Relaxed crystal structures

MnV2O6 (I4/mmm), relaxed in r2SCAN:
{"group": "I4/mmm", "cell": {"a": 10.046, "c": 9.972}, "sites": [["Mn", "4d", 0, 0.5, 0.25], ["V", "8i", 0.2458, 0, 0], ["O", "8h", 0.1425, 0.1425, 0], ["O", "16n", 0, 0.3409, 0.1359]]}
